Relaxed crystal structures

Li2Mn(SO4)2 (P21/c), relaxed in HSE06:
{"group": "P2_1/c", "cell": {"a": 5.003, "b": 8.347, "c": 8.91, "beta": 120.79}, "sites": [["Li", "4e", 0.0237, 0.1315, 0.6049], ["Mn", "2a", 0, 0, 0], ["S", "4e", 0.3257, 0.6966, 0.2954], ["O", "4e", 0.1763, 0.5857, 0.1478], ["O", "4e", 0.188, 0.6415, 0.7425], ["O", "4e", 0.2754, 0.6457, 0.4375], ["O", "4e", 0.3369, 0.202, 0.1376]]}

LiMnO2 (Pmmn), relaxed in HSE06:
{"group": "Pmmn", "origin": 2, "cell": {"a": 2.791, "b": 4.598, "c": 5.712}, "sites": [["Li", "2a", 0.25, 0.25, 0.117], ["Mn", "2a", 0.25, 0.25, 0.6349], ["O", "2b", 0.25, 0.75, 0.1421], ["O", "2b", 0.25, 0.75, 0.5988]]}

MnO (Fm-3m), relaxed in HSE06:
{"group": "Fm-3m", "cell": {"a": 4.428}, "sites": [["Mn", "4a", 0, 0, 0], ["O", "4b", 0.5, 0.5, 0.5]]}

MnO (P63mc), relaxed in HSE06:
{"group": "P6_3mc", "cell": {"a": 3.357, "c": 5.408}, "sites": [["Mn", "2b", "1/3", "2/3", 0], ["O", "2b", "1/3", "2/3", 0.3788]]}

MnO (I-4m2), relaxed in HSE06:
{"group": "I-4m2", "cell": {"a": 3.403, "c": 4.519}, "sites": [["Mn", "2a", 0, 0, 0], ["O", "2c", 0, 0.5, 0.25]]}

MnO2 (P42/mnm), relaxed in HSE06:
{"group": "P4_2/mnm", "cell": {"a": 4.369, "c": 2.856}, "sites": [["Mn", "2a", 0, 0, 0], ["O", "4f", 0.3057, 0.3057, 0]]}

MnO (P42/mnm), relaxed in HSE06:
{"group": "P4_2/mnm", "cell": {"a": 5.756, "c": 3.343}, "sites": [["Mn", "4g", 0.3219, 0.6781, 0], ["O", "4f", 0.3174, 0.3174, 0]]}

LiMnO2 (I-42d), relaxed in HSE06:
{"group": "I-42d", "cell": {"a": 5.015, "c": 6.402}, "sites": [["Mn", "4a", 0, 0, 0], ["Li", "4b", 0, 0, 0.5], ["O", "8d", 0.2304, 0.25, 0.125]]}

Mn5O8 (C2/m), relaxed in HSE06:
{"group": "C2/m", "cell": {"a": 10.335, "b": 5.703, "c": 4.852, "beta": 108.75}, "sites": [["Mn", "2c", 0, 0, 0.5], ["Mn", "4g", 0, 0.2592, 0], ["Mn", "4i", 0.7182, 0, 0.6528], ["O", "8j", 0.1085, 0.2248, 0.3916], ["O", "4i", 0.101, 0, 0.903], ["O", "4i", 0.6041, 0, 0.9338]]}
